Relaxed point defects in ScInRb2Se4 (R-3m)

Each is one defect in a periodic cell, named by the atoms that it adds and removes. Nearby atoms may have rearranged, and its site needn't be the most stable one. Unless it was free, the lattice is the bulk crystal's, which may come from another functional.

One Se vacancy (In7Rb14Sc7Se27, charge +2), relaxed in r2SCAN:
55
Lattice="-10.1578 3.5188 0 -2.0316 10.5563 0 -2.0316 -1.1729 -15.8086" pbc="T T T"
Sc -2.03 -1.167 -15.798
Sc -6.09 5.86 -15.805
Se -6.098 1.178 -14.359
Se -8.123 4.689 -14.355
Se -4.061 4.691 -14.358
Se -10.158 8.21 -14.372
Se -12.185 4.701 -14.347
Se -6.095 8.213 -14.343
Se -12.184 11.734 -14.345
Rb -4.073 0.014 -11.982
Rb -10.14 3.529 -11.975
Rb -8.154 7.028 -11.96
Rb -4.061 7.025 -11.978
Rb -12.178 7.078 -11.962
Rb -10.128 10.526 -11.963
Rb -6.091 3.514 -11.934
Se -8.164 2.292 -9.431
Se -3.993 2.33 -9.428
Se -10.207 5.845 -9.411
Se -6.098 5.907 -9.429
Se -8.059 9.355 -9.412
Se -12.187 9.456 -9.416
In -6.03 1.178 -7.943
In -8.145 4.63 -7.95
In -4.093 4.736 -7.943
In -10.158 8.211 -7.945
In -2.032 1.452 -7.724
In -6.33 8.069 -7.729
In -11.948 11.587 -7.732
Se -10.244 3.454 -6.528
Se -6.096 3.511 -6.459
Se -4.083 7.142 -6.523
Se -6.01 10.513 -6.515
Se -2.056 3.665 -6.329
Se -8.24 6.933 -6.343
Se -10.023 10.49 -6.335
Rb -4.088 2.316 -3.883
Rb -8.139 2.373 -3.885
Rb -6.065 5.849 -3.883
Rb -10.211 5.824 -3.836
Rb -2.045 5.928 -3.831
Rb -8.071 9.352 -3.831
Rb -4.065 9.382 -3.848
Se -8.131 4.693 -1.459
Se -4.061 4.685 -1.459
Se -10.163 8.205 -1.458
Se -8.134 11.729 -1.461
Se -2.044 1.161 -1.443
Se -6.079 8.197 -1.448
Se -2.032 8.227 -1.441
Sc -6.097 3.522 -0.01
Sc -2.037 3.517 -0.005
Sc -8.124 7.037 -0.009
Sc -10.154 10.558 -0.008
Sc -6.1 10.553 -0.002

One Se vacancy (In7Rb14Sc7Se27, charge -2), relaxed in r2SCAN:
55
Lattice="-10.1578 3.5188 0 -2.0316 10.5563 0 -2.0316 -1.1729 -15.8086" pbc="T T T"
Sc -8.138 2.361 -15.799
Sc -4.07 2.35 -15.782
Sc -10.17 5.869 -15.785
Sc -6.096 5.873 -15.78
Sc -12.203 9.388 -15.798
Sc -8.127 9.389 -15.803
Se -6.096 1.162 -14.334
Se -12.207 4.705 -14.309
Se -8.156 4.702 -14.321
Se -4.082 4.715 -14.308
Se -10.169 8.219 -14.341
Se -6.087 8.238 -14.339
Se -12.232 11.762 -14.337
Rb -6.216 3.433 -11.879
Rb -8.061 7.126 -11.855
Rb -10.255 10.602 -11.925
Rb -10.226 3.548 -11.796
Rb -12.222 7.114 -11.797
Rb -4.125 7.108 -11.788
Rb -6.078 10.516 -11.763
Se -4.168 2.364 -9.498
Se -6.096 5.686 -9.514
Se -10.072 5.953 -9.542
Se -8.345 9.534 -9.494
Se -8.278 2.304 -9.359
Se -12.253 9.522 -9.383
In -2.046 0.629 -8.303
In -5.927 8.369 -8.165
In -8.142 4.714 -7.958
In -6.014 1.17 -7.875
In -4.05 4.676 -7.919
In -10.148 8.152 -7.924
In -11.991 11.626 -7.587
Se -2.003 3.48 -6.511
Se -8.048 7.045 -6.498
Se -6.11 3.53 -6.413
Se -10.064 3.458 -6.314
Se -3.966 7.033 -6.328
Se -10.033 10.465 -6.274
Se -6.144 10.645 -6.268
Rb -4.021 2.463 -3.978
Rb -10.156 5.881 -4.038
Rb -6.097 5.892 -3.991
Rb -4.076 9.422 -3.966
Rb -1.999 5.795 -3.942
Rb -8.068 9.305 -3.9
Rb -10.085 12.86 -3.904
Se -2.036 1.193 -1.458
Se -8.133 4.702 -1.46
Se -2.037 8.205 -1.456
Se -4.072 4.707 -1.428
Se -10.166 8.199 -1.435
Se -6.086 8.199 -1.432
Se -8.116 11.729 -1.44
Sc -0.014 0.021 -0.005

One Se vacancy (In7Rb14Sc7Se27, charge +1, atomic moments summing to 0.6 μB), loosely relaxed in r2SCAN:
55
Lattice="-10.1578 3.5188 0 -2.0316 10.5563 0 -2.0316 -1.1729 -15.8086" pbc="T T T"
Sc -8.127 2.348 -15.806
Sc -4.069 2.348 -15.801
Sc -12.186 2.352 -15.804
Sc -6.092 5.861 -15.799
Sc -8.126 9.383 -15.804
Se -8.142 4.693 -14.356
Se -10.161 8.212 -14.368
Se -6.088 1.176 -14.346
Se -12.187 4.702 -14.343
Se -4.066 4.703 -14.343
Se -6.084 8.224 -14.344
Se -12.186 11.738 -14.34
Rb -8.112 7.056 -11.953
Rb -4.029 0.023 -11.9
Rb -10.186 3.534 -11.898
Rb -6.152 3.547 -11.928
Rb -12.185 7.097 -11.91
Rb -4.061 7.062 -11.921
Rb -10.12 10.54 -11.932
Se -4.118 2.409 -9.493
Se -10.091 5.921 -9.475
Se -8.184 2.317 -9.423
Se -6.073 5.932 -9.411
Se -8.073 9.402 -9.414
Se -12.188 9.497 -9.408
In -2.033 1.212 -7.969
In -6.02 1.192 -7.927
In -8.148 4.646 -7.936
In -4.077 4.717 -7.945
In -10.162 8.189 -7.946
In -6.31 8.119 -7.731
In -11.957 11.627 -7.704
Se -2.055 3.51 -6.452
Se -4.065 7.124 -6.492
Se -10.158 3.439 -6.438
Se -6.097 3.523 -6.439
Se -6.096 10.498 -6.423
Se -8.223 6.939 -6.342
Se -10.036 10.466 -6.343
Rb -4.073 2.324 -3.918
Rb -10.216 5.82 -3.889
Rb -6.068 5.854 -3.904
Rb -2.05 5.869 -3.905
Rb -4.062 9.394 -3.88
Rb -10.14 12.894 -3.89
Rb -8.098 9.331 -3.841
Se -8.128 4.691 -1.459
Se -4.063 4.684 -1.451
Se -10.175 8.203 -1.454
Se -2.042 1.17 -1.441
Se -6.081 8.199 -1.442
Se -2.034 8.212 -1.448
Se -8.126 11.726 -1.448
Sc -8.132 7.037 -0.007
Sc -10.159 10.558 -0.002

One Sc vacancy (In7Rb14Sc6Se28, charge -3), relaxed in r2SCAN:
55
Lattice="-10.1578 3.5188 0 -2.0316 10.5563 0 -2.0316 -1.1729 -15.8086" pbc="T T T"
Sc -10.202 5.802 -15.803
Sc -12.221 9.457 -15.802
Se -10.154 8.217 -14.398
Se -6.065 1.189 -14.345
Se -8.127 4.664 -14.341
Se -4.083 4.716 -14.345
Se -12.184 4.88 -14.285
Se -6.245 8.131 -14.296
Se -12.045 11.642 -14.29
Rb -3.993 -0.029 -12.064
Rb -10.212 3.481 -12.061
Rb -4.07 7.114 -12.06
Rb -6.088 3.523 -11.988
Rb -8.219 6.98 -11.971
Rb -12.191 7.167 -11.965
Rb -10.049 10.509 -11.966
Se -4.062 2.343 -9.433
Se -8.125 2.352 -9.436
Se -10.172 5.857 -9.419
Se -6.081 5.878 -9.428
Se -12.184 9.412 -9.413
Se -8.099 9.378 -9.409
Se -4.059 9.39 -9.419
In -6.092 1.176 -7.908
In -2.04 1.162 -7.909
In -8.132 4.696 -7.92
In -4.064 4.69 -7.913
In -10.158 8.213 -7.904
In -6.087 8.21 -7.897
In -12.183 11.742 -7.908
Se -10.161 3.516 -6.4
Se -6.122 3.528 -6.404
Se -2.037 3.492 -6.403
Se -8.139 7.028 -6.39
Se -4.049 7.046 -6.398
Se -10.156 10.564 -6.388
Se -6.096 10.551 -6.378
Rb -4.17 2.4 -3.851
Rb -2.028 5.74 -3.853
Rb -10.149 5.793 -3.757
Rb -6.001 5.927 -3.847
Rb -8.132 9.384 -3.829
Rb -4.006 9.426 -3.756
Rb -10.228 12.936 -3.752
Se -2.176 1.265 -1.526
Se -7.973 4.778 -1.521
Se -2.035 8.028 -1.532
Se -10.135 8.192 -1.474
Se -6.091 8.244 -1.477
Se -8.152 11.72 -1.474
Se -4.067 4.691 -1.418
Sc -6.168 3.526 -0.008
Sc -1.996 3.453 -0.017
Sc -4.017 7.106 -0.013
Sc -6.021 10.555 0.001

One Sc vacancy (In7Rb14Sc6Se28, charge -2, atomic moments summing to 0.6 μB), relaxed in r2SCAN:
55
Lattice="-10.1578 3.5188 0 -2.0316 10.5563 0 -2.0316 -1.1729 -15.8086" pbc="T T T"
Sc -4.029 2.302 -15.803
Sc -6.068 5.93 -15.791
Sc -8.069 9.365 -15.782
Se -10.169 8.234 -14.382
Se -6.076 1.189 -14.338
Se -8.123 4.671 -14.349
Se -4.069 4.713 -14.338
Se -12.168 4.876 -14.301
Se -6.218 8.142 -14.308
Se -12.027 11.633 -14.318
Rb -3.994 -0.022 -12.023
Rb -10.193 3.483 -12.02
Rb -4.057 7.108 -12.018
Rb -6.083 3.53 -11.948
Rb -8.196 6.994 -11.935
Rb -12.188 7.148 -11.917
Rb -10.057 10.523 -11.911
Se -4.062 2.34 -9.424
Se -8.124 2.359 -9.433
Se -10.168 5.859 -9.423
Se -6.08 5.877 -9.429
Se -12.185 9.412 -9.403
Se -8.093 9.381 -9.411
Se -4.062 9.388 -9.419
In -6.097 1.175 -7.908
In -2.034 1.16 -7.912
In -8.134 4.7 -7.92
In -4.069 4.692 -7.91
In -10.151 8.214 -7.907
In -6.089 8.205 -7.897
In -12.183 11.748 -7.905
Se -10.161 3.518 -6.396
Se -6.127 3.526 -6.407
Se -2.035 3.496 -6.413
Se -8.142 7.026 -6.388
Se -4.049 7.049 -6.397
Se -6.094 10.548 -6.389
Se -10.16 10.563 -6.39
Rb -4.162 2.385 -3.906
Rb -2.031 5.759 -3.899
Rb -6.023 5.913 -3.881
Rb -8.137 9.377 -3.869
Rb -10.162 5.799 -3.8
Rb -4.025 9.424 -3.798
Rb -10.226 12.93 -3.794
Se -2.192 1.274 -1.5
Se -8.002 4.765 -1.508
Se -2.051 8.032 -1.517
Se -10.15 8.193 -1.479
Se -6.095 8.237 -1.469
Se -8.143 11.718 -1.48
Se -4.05 4.674 -1.435
Sc -6.149 3.543 -0.035
Sc -8.151 6.978 -0.026
Sc -10.19 10.605 -0.014

One In vacancy (In6Rb14Sc7Se28, charge -3), relaxed in r2SCAN:
55
Lattice="-10.1578 3.5188 0 -2.0316 10.5563 0 -2.0316 -1.1729 -15.8086" pbc="T T T"
Sc -4.063 2.342 -15.803
Se -6.096 1.155 -14.367
Se -12.186 4.687 -14.352
Se -8.107 4.699 -14.362
Se -6.089 8.214 -14.363
Se -12.198 11.742 -14.371
Se -4.055 4.698 -14.349
Se -10.15 8.212 -14.349
Rb -6.093 3.396 -11.822
Rb -10.051 3.574 -11.815
Rb -12.184 7.04 -11.815
Rb -10.241 10.614 -11.823
Rb -8.062 7.077 -11.738
Rb -4.115 7.072 -11.733
Rb -6.084 10.5 -11.747
Se -6.093 5.717 -9.496
Se -8.222 9.452 -9.482
Se -3.955 9.455 -9.488
Se -4.04 2.343 -9.43
Se -10.155 5.891 -9.437
Se -12.192 9.376 -9.439
Se -8.124 2.336 -9.346
In -2.075 1.09 -7.9
In -8.08 4.763 -7.915
In -4.109 4.769 -7.912
In -10.047 8.211 -7.906
In -8.072 11.647 -7.904
In -12.294 11.722 -7.915
Se -2.027 3.516 -6.474
Se -10.153 3.487 -6.381
Se -6.109 3.515 -6.387
Se -10.147 10.559 -6.383
Se -8.229 6.959 -6.332
Se -3.961 6.965 -6.335
Se -6.091 10.695 -6.317
Rb -6.099 5.913 -4.074
Rb -8.069 9.344 -4.083
Rb -4.119 9.335 -4.08
Rb -4.056 2.464 -3.995
Rb -10.257 5.806 -4.003
Rb -1.939 5.802 -3.998
Rb -10.157 12.894 -4.003
Se -2.046 1.162 -1.457
Se -8.125 4.694 -1.467
Se -4.057 4.706 -1.452
Se -6.093 8.203 -1.457
Se -2.033 8.204 -1.47
Se -8.127 11.719 -1.47
Se -10.144 8.195 -1.447
Sc -0.004 -0.001 -0.012
Sc -6.092 3.52 -0.015
Sc -8.117 7.036 0.001
Sc -4.054 7.042 -0.002
Sc -6.096 10.546 -0.009
Sc -10.153 10.556 -0.006

One In vacancy (In6Rb14Sc7Se28, charge -2, atomic moments summing to 0.6 μB), relaxed in r2SCAN:
55
Lattice="-10.1578 3.5188 0 -2.0316 10.5563 0 -2.0316 -1.1729 -15.8086" pbc="T T T"
Sc -4.059 2.341 -15.806
Se -6.094 1.158 -14.366
Se -12.184 4.687 -14.351
Se -8.108 4.7 -14.362
Se -4.055 4.698 -14.35
Se -10.151 8.209 -14.352
Se -6.09 8.212 -14.356
Se -12.198 11.74 -14.365
Rb -6.092 3.432 -11.866
Rb -10.22 10.592 -11.87
Rb -10.06 3.566 -11.841
Rb -12.184 7.03 -11.844
Rb -8.087 7.071 -11.785
Rb -4.108 7.06 -11.776
Rb -6.091 10.516 -11.792
Se -6.113 5.74 -9.47
Se -3.969 9.45 -9.499
Se -8.097 2.32 -9.37
Se -4.052 2.348 -9.434
Se -10.156 5.888 -9.417
Se -12.178 9.375 -9.439
Se -8.217 9.444 -9.439
In -12.272 11.741 -7.955
In -2.058 1.096 -7.93
In -4.107 4.74 -7.935
In -8.094 4.758 -7.886
In -10.069 8.194 -7.867
In -8.076 11.674 -7.881
Se -10.152 3.488 -6.399
Se -6.098 3.51 -6.382
Se -2.053 3.536 -6.45
Se -3.966 6.972 -6.381
Se -10.163 10.559 -6.381
Se -8.215 6.964 -6.322
Se -6.073 10.673 -6.346
Rb -8.125 2.347 -3.974
Rb -4.058 2.428 -3.953
Rb -10.248 5.812 -3.978
Rb -6.092 5.901 -4.027
Rb -4.097 9.344 -4.034
Rb -8.076 9.354 -4.043
Rb -1.963 5.826 -3.949
Se -2.043 1.16 -1.458
Se -8.125 4.692 -1.468
Se -4.058 4.703 -1.451
Se -10.144 8.197 -1.453
Se -6.091 8.204 -1.463
Se -2.032 8.208 -1.468
Se -8.127 11.718 -1.469
Sc -0.003 -0.001 -0.008
Sc -6.094 3.52 -0.013
Sc -8.117 7.035 -0.003
Sc -4.055 7.044 -0.002
Sc -6.094 10.545 -0.009
Sc -10.153 10.555 -0.006

One interstitial Se atom (In7Rb14Sc7Se29, charge -2), relaxed in r2SCAN:
57
Lattice="-10.1578 3.5188 0 -2.0316 10.5563 0 -2.0316 -1.1729 -15.8086" pbc="T T T"
Sc -4.075 9.38 -15.337
Se -6.116 1.191 -14.468
Se -8.109 4.697 -14.465
Se -4.076 4.67 -14.474
Se -12.196 5.01 -14.51
Se -6.369 8.042 -14.508
Se -11.934 11.567 -14.505
Se -10.16 8.21 -14.417
Se -4.069 9.401 -12.745
Rb -6.092 3.53 -12.039
Rb -12.152 6.982 -11.938
Rb -8.082 7.11 -11.926
Rb -10.23 10.561 -11.934
Rb -4.494 0.25 -11.812
Rb -9.743 3.781 -11.801
Rb -4.039 6.564 -11.823
Se -8.065 2.329 -9.371
Se -4.051 2.414 -9.368
Se -6.127 5.847 -9.365
Se -10.148 5.919 -9.34
Se -12.154 9.366 -9.334
Se -8.159 9.379 -9.337
Se -4.048 9.389 -9.294
In -6.083 1.183 -7.857
In -2.025 1.172 -7.869
In -8.118 4.687 -7.858
In -6.081 8.223 -7.868
In -12.204 11.74 -7.867
In -4.064 4.694 -7.84
In -10.157 8.219 -7.812
Se -10.131 3.534 -6.351
Se -8.12 7.03 -6.354
Se -10.182 10.587 -6.354
Se -6.105 10.573 -6.357
Se -6.094 3.502 -6.343
Se -2.025 3.508 -6.334
Se -4.092 7.013 -6.342
Rb -8.144 9.385 -3.969
Rb -4 2.318 -3.886
Rb -10.152 5.827 -3.852
Rb -6.163 5.802 -3.887
Rb -2.053 5.923 -3.895
Rb -4.037 9.405 -3.878
Rb -10.192 12.92 -3.846
Se -4.073 4.681 -1.593
Se -10.151 8.247 -1.625
Se -6.139 8.198 -1.639
Se -8.103 11.695 -1.621
Se -1.993 1.138 -1.427
Se -8.175 4.661 -1.428
Se -2.043 8.251 -1.442
Sc -6.098 3.496 -0.11
Sc -2.027 3.535 -0.125
Sc -4.091 7.035 -0.13
Sc -8.144 7.056 -0.112
Sc -6.109 10.522 -0.118
Sc -10.142 10.556 -0.123

One interstitial Se atom (In7Rb14Sc7Se29, charge -1, atomic moments summing to 0.7 μB), relaxed in r2SCAN:
57
Lattice="-10.1578 3.5188 0 -2.0316 10.5563 0 -2.0316 -1.1729 -15.8086" pbc="T T T"
Sc -4.068 9.391 -15.625
Se -12.338 5.011 -14.47
Se -11.892 11.387 -14.533
Se -6.114 1.161 -14.406
Se -8.153 4.667 -14.408
Se -4.129 4.691 -14.441
Se -6.288 8.131 -14.416
Se -10.195 8.175 -14.408
Se -11.482 2.425 -13.175
Rb -6.042 3.458 -11.979
Rb -4.079 0.005 -11.931
Rb -12.196 7.062 -11.915
Rb -8.165 7.137 -11.931
Rb -10.196 10.59 -11.876
Rb -4.161 6.796 -11.835
Rb -9.572 3.954 -11.51
Se -4.055 2.361 -9.393
Se -6.166 5.832 -9.393
Se -12.19 9.393 -9.367
Se -8.131 9.407 -9.371
Se -4.044 9.413 -9.382
Se -8.048 2.307 -9.301
Se -10.188 6.01 -9.268
In -2.048 1.186 -7.866
In -4.076 4.684 -7.882
In -6.093 8.224 -7.913
In -12.217 11.735 -7.889
In -6.06 1.169 -7.837
In -8.132 4.704 -7.809
In -10.17 8.272 -7.793
Se -10.172 3.512 -6.366
Se -4.106 7.029 -6.398
Se -6.102 10.555 -6.361
Se -6.094 3.518 -6.342
Se -2.068 3.526 -6.338
Se -8.119 7.053 -6.349
Se -10.187 10.581 -6.34
Rb -4.054 2.324 -3.89
Rb -10.182 5.804 -3.897
Rb -6.171 5.848 -3.893
Rb -2.097 5.899 -3.914
Rb -8.153 9.375 -3.937
Rb -4.095 9.369 -3.889
Rb -10.2 12.916 -3.863
Se -10.196 8.17 -1.611
Se -8.135 11.683 -1.576
Se -2.051 1.13 -1.457
Se -4.136 4.706 -1.549
Se -6.165 8.193 -1.538
Se -2.09 8.229 -1.466
Se -8.181 4.654 -1.415
Sc -10.216 10.434 -0.159
Sc -6.084 3.487 -0.069
Sc -2.118 3.527 -0.112
Sc -4.13 7.046 -0.055
Sc -6.144 10.523 -0.071
Sc -8.189 7.04 -0.041

One interstitial Sc atom (In7Rb14Sc8Se28, charge +3), loosely relaxed in r2SCAN:
57
Lattice="-10.1578 3.5188 0 -2.0316 10.5563 0 -2.0316 -1.1729 -15.8086" pbc="T T T"
Se -6.096 1.159 -14.37
Se -12.174 4.697 -14.366
Se -8.12 4.657 -14.406
Se -4.071 4.7 -14.364
Se -10.187 8.221 -14.407
Se -6.071 8.238 -14.404
Se -12.187 11.729 -14.393
Rb -8.124 7.035 -12.289
Rb -4.033 0.027 -12.001
Rb -10.126 3.474 -12.027
Rb -6.092 3.472 -12.005
Rb -12.209 7.05 -11.995
Rb -4.059 7.082 -12.02
Rb -10.202 10.538 -12.033
Se -10.181 5.769 -9.491
Se -6.022 5.808 -9.495
Se -8.151 9.488 -9.49
Se -8.095 2.255 -9.416
Se -4.052 2.357 -9.352
Se -12.261 9.399 -9.406
Se -4.03 9.44 -9.392
Sc -8.113 7.056 -9.041
In -12.187 11.735 -7.905
In -6.064 1.246 -7.833
In -2.095 1.173 -7.824
In -4.028 4.635 -7.835
In -8.169 4.3 -7.748
In -5.734 8.386 -7.673
In -10.478 8.46 -7.704
Se -8.118 7.062 -6.53
Se -10.24 3.498 -6.342
Se -6.076 3.543 -6.325
Se -2.028 3.48 -6.32
Se -3.994 6.966 -6.335
Se -6.129 10.598 -6.305
Se -10.142 10.658 -6.333
Rb -4.066 2.354 -3.779
Rb -10.13 5.864 -3.817
Rb -6.1 5.885 -3.812
Rb -2.015 5.865 -3.79
Rb -8.15 9.356 -3.813
Rb -4.072 9.373 -3.792
Rb -10.175 12.918 -3.796
Se -2.023 1.181 -1.463
Se -8.119 4.692 -1.466
Se -4.059 4.691 -1.457
Se -10.17 8.196 -1.456
Se -6.101 8.21 -1.457
Se -2.036 8.211 -1.462
Se -8.135 11.714 -1.474
Sc -10.144 3.534 -0.023
Sc -6.086 3.495 -0.028
Sc -2.033 3.516 0.001
Sc -8.137 7.032 -0.031
Sc -4.053 7.033 -0.028
Sc -10.179 10.556 -0.025
Sc -6.094 10.568 -0.033

One interstitial Sc atom (In7Rb14Sc8Se28, charge +2, atomic moments summing to 0.7 μB), loosely relaxed in r2SCAN:
57
Lattice="-10.1578 3.5188 0 -2.0316 10.5563 0 -2.0316 -1.1729 -15.8086" pbc="T T T"
Sc -4.057 2.342 -15.804
Se -6.098 1.162 -14.365
Se -12.153 4.702 -14.379
Se -8.114 4.663 -14.403
Se -4.064 4.695 -14.356
Se -10.173 8.217 -14.403
Se -6.078 8.237 -14.409
Se -12.188 11.704 -14.396
Rb -8.114 7.035 -12.221
Rb -3.97 0.072 -12.017
Rb -10.113 3.406 -12.033
Rb -6.094 3.503 -11.962
Rb -4.114 7.091 -11.994
Rb -10.182 10.515 -11.972
Rb -12.176 7.05 -11.944
Se -10.154 5.601 -9.553
Se -7.94 9.535 -9.563
Se -6.147 5.891 -9.455
Se -8.078 2.258 -9.416
Se -4.062 2.394 -9.378
Se -4.029 9.436 -9.39
Se -12.362 9.458 -9.443
Sc -8.302 7.154 -8.881
In -6.058 1.191 -7.868
In -2.078 1.205 -7.863
In -4.088 4.669 -7.857
In -12.19 11.764 -7.911
In -8.141 4.331 -7.751
In -5.758 8.347 -7.702
In -10.572 8.487 -7.718
Se -7.986 6.963 -6.386
Se -10.235 3.513 -6.344
Se -6.068 3.489 -6.336
Se -2.116 3.481 -6.314
Se -3.983 6.984 -6.33
Se -6.102 10.588 -6.327
Se -10.158 10.693 -6.332
Rb -10.134 5.878 -3.857
Rb -8.149 9.356 -3.862
Rb -4.076 2.33 -3.796
Rb -8.151 2.379 -3.82
Rb -6.046 5.844 -3.817
Rb -2.002 5.858 -3.819
Rb -4.076 9.371 -3.823
Se -2.018 1.18 -1.464
Se -8.116 4.691 -1.467
Se -10.163 8.195 -1.458
Se -6.097 8.208 -1.466
Se -2.035 8.204 -1.464
Se -8.138 11.71 -1.476
Se -4.045 4.679 -1.447
Sc -10.141 3.529 -0.028
Sc -6.087 3.492 -0.023
Sc -8.125 7.034 -0.035
Sc -4.052 7.031 -0.026
Sc -10.173 10.544 -0.024
Sc -6.095 10.566 -0.035

One interstitial In atom (In8Rb14Sc7Se28, charge +3), loosely relaxed in r2SCAN:
57
Lattice="-10.1578 3.5188 0 -2.0316 10.5563 0 -2.0316 -1.1729 -15.8086" pbc="T T T"
Se -6.18 1.214 -14.39
Se -4.051 4.603 -14.387
Se -8.059 4.749 -14.387
Se -12.185 4.62 -14.334
Se -10.162 8.208 -14.322
Se -6.029 8.254 -14.33
Se -12.26 11.776 -14.332
In -4.063 9.391 -13.015
Rb -6.094 3.524 -11.91
Rb -12.091 6.86 -11.838
Rb -8.016 7.209 -11.833
Rb -10.361 10.565 -11.843
Rb -4.686 0.33 -11.657
Rb -4.02 6.345 -11.657
Rb -9.563 3.9 -11.642
Se -4.067 9.39 -10.518
Se -8.023 2.254 -9.319
Se -4.031 2.475 -9.329
Se -6.199 5.825 -9.33
Se -10.141 5.962 -9.253
Se -12.116 9.337 -9.263
Se -8.202 9.362 -9.261
In -6.018 1.19 -7.801
In -2.029 1.436 -7.802
In -8.143 4.632 -7.804
In -4.1 4.746 -7.808
In -6.328 8.091 -7.805
In -11.958 11.588 -7.798
In -10.158 8.218 -7.696
Se -10.262 3.434 -6.549
Se -4.09 7.169 -6.546
Se -5.981 10.508 -6.525
Se -6.099 3.533 -6.313
Se -2.082 3.58 -6.225
Se -8.169 6.973 -6.226
Se -10.067 10.551 -6.216
Rb -4.152 2.252 -3.917
Rb -8.17 2.419 -3.928
Rb -10.207 5.802 -3.913
Rb -5.991 5.923 -3.918
Rb -2.052 5.893 -3.898
Rb -4.07 9.367 -3.929
Rb -8.059 9.378 -3.842
Se -2.095 1.163 -1.486
Se -8.093 4.748 -1.501
Se -4.064 4.678 -1.47
Se -2.014 8.172 -1.484
Se -10.148 8.141 -1.413
Se -6.037 8.257 -1.39
Se -8.206 11.748 -1.397
Sc -10.152 3.526 -0.319
Sc -2.103 3.486 -0.034
Sc -6.091 3.599 -0.032
Sc -4 6.99 -0.023
Sc -8.017 7.079 -0.012
Sc -10.177 10.431 -0.01
Sc -6.197 10.633 0.001

One interstitial In atom (In8Rb14Sc7Se28, charge +1), loosely relaxed in r2SCAN:
57
Lattice="-10.1578 3.5188 0 -2.0316 10.5563 0 -2.0316 -1.1729 -15.8086" pbc="T T T"
Se -6.08 1.228 -14.361
Se -12.184 4.725 -14.357
Se -8.123 4.731 -14.377
Se -4.103 4.755 -14.399
Se -10.18 8.234 -14.404
Se -6.09 8.265 -14.391
Se -12.142 11.791 -14.388
Rb -12.337 7.126 -12.057
Rb -8.122 7.111 -12.065
Rb -3.955 7.212 -12.055
Rb -10.139 10.465 -11.993
Rb -4.057 0.037 -11.934
Rb -10.091 3.601 -11.907
Rb -6.136 3.58 -11.889
Se -10.394 6.19 -9.615
Se -5.846 6.166 -9.623
Se -8.131 2.027 -9.494
Se -8.075 9.342 -9.45
Se -12.283 9.4 -9.464
Se -4.09 2.372 -9.431
Se -3.993 9.551 -9.425
In -8.12 5.899 -8.478
In -12.335 11.61 -7.961
In -8.015 11.575 -7.958
In -1.996 1.283 -7.904
In -4.096 4.665 -7.931
In -5.949 8.413 -7.878
In -10.263 8.453 -7.875
In -8.129 3.573 -7.38
Se -2 3.576 -6.409
Se -4.13 6.956 -6.412
Se -8.119 7.43 -6.35
Se -6.003 10.621 -6.37
Se -10.208 10.681 -6.384
Se -10.397 3.307 -6.221
Se -5.863 3.284 -6.226
Rb -10.117 5.887 -3.949
Rb -6.162 5.867 -3.931
Rb -2.039 5.906 -3.902
Rb -3.913 2.342 -3.787
Rb -4.167 9.295 -3.79
Rb -8.148 9.55 -3.849
Rb -10.158 12.915 -3.783
Se -8.128 4.732 -1.466
Se -4.067 4.739 -1.479
Se -10.168 8.242 -1.481
Se -6.142 8.234 -1.455
Se -2.035 8.243 -1.453
Se -1.995 1.188 -1.446
Se -8.107 11.785 -1.442
Sc -10.134 3.563 -0.007
Sc -6.074 3.575 -0.013
Sc -2.028 3.558 -0.019
Sc -8.147 7.059 -0.022
Sc -4.087 7.079 -0.028
Sc -10.164 10.597 -0.026
Sc -6.09 10.6 -0.009

One interstitial In atom (In8Rb14Sc7Se28, charge +2, atomic moments summing to 0.7 μB), loosely relaxed in r2SCAN:
57
Lattice="-10.1578 3.5188 0 -2.0316 10.5563 0 -2.0316 -1.1729 -15.8086" pbc="T T T"
Se -6.084 1.222 -14.369
Se -12.187 4.73 -14.361
Se -8.123 4.728 -14.382
Se -4.095 4.756 -14.401
Se -10.18 8.246 -14.395
Se -6.089 8.262 -14.391
Se -12.146 11.787 -14.389
Rb -12.314 7.126 -12.076
Rb -8.124 7.106 -12.104
Rb -3.974 7.195 -12.077
Rb -4.06 0.033 -11.963
Rb -10.11 3.581 -11.97
Rb -6.107 3.569 -11.966
Rb -10.132 10.521 -12.001
Se -10.392 6.112 -9.611
Se -5.842 6.088 -9.616
Se -8.1 2.173 -9.471
Se -12.249 9.419 -9.481
Se -4.083 2.377 -9.428
Se -8.093 9.312 -9.436
Se -3.994 9.537 -9.421
In -8.121 5.932 -8.568
In -12.34 11.621 -7.965
In -8.003 11.58 -7.967
In -2.048 1.275 -7.904
In -4.041 4.675 -7.932
In -10.277 8.441 -7.872
In -5.941 8.407 -7.88
In -8.128 3.545 -7.278
Se -2.008 3.57 -6.407
Se -4.131 6.971 -6.423
Se -8.148 7.291 -6.368
Se -6.031 10.606 -6.358
Se -10.19 10.71 -6.406
Se -10.403 3.38 -6.223
Se -5.858 3.355 -6.23
Rb -10.145 5.899 -3.875
Rb -6.141 5.884 -3.871
Rb -2.036 5.913 -3.878
Rb -3.937 2.338 -3.763
Rb -4.153 9.307 -3.766
Rb -8.155 9.499 -3.84
Rb -10.158 12.917 -3.737
Se -8.131 4.735 -1.462
Se -4.064 4.735 -1.479
Se -10.169 8.246 -1.473
Se -6.139 8.239 -1.454
Se -2.039 8.243 -1.452
Se -2.001 1.189 -1.443
Se -8.106 11.773 -1.449
Sc -10.138 3.563 -0.005
Sc -6.077 3.571 -0.019
Sc -2.031 3.559 -0.018
Sc -8.146 7.066 -0.019
Sc -4.084 7.077 -0.029
Sc -10.163 10.6 -0.025
Sc -6.091 10.598 -0.009
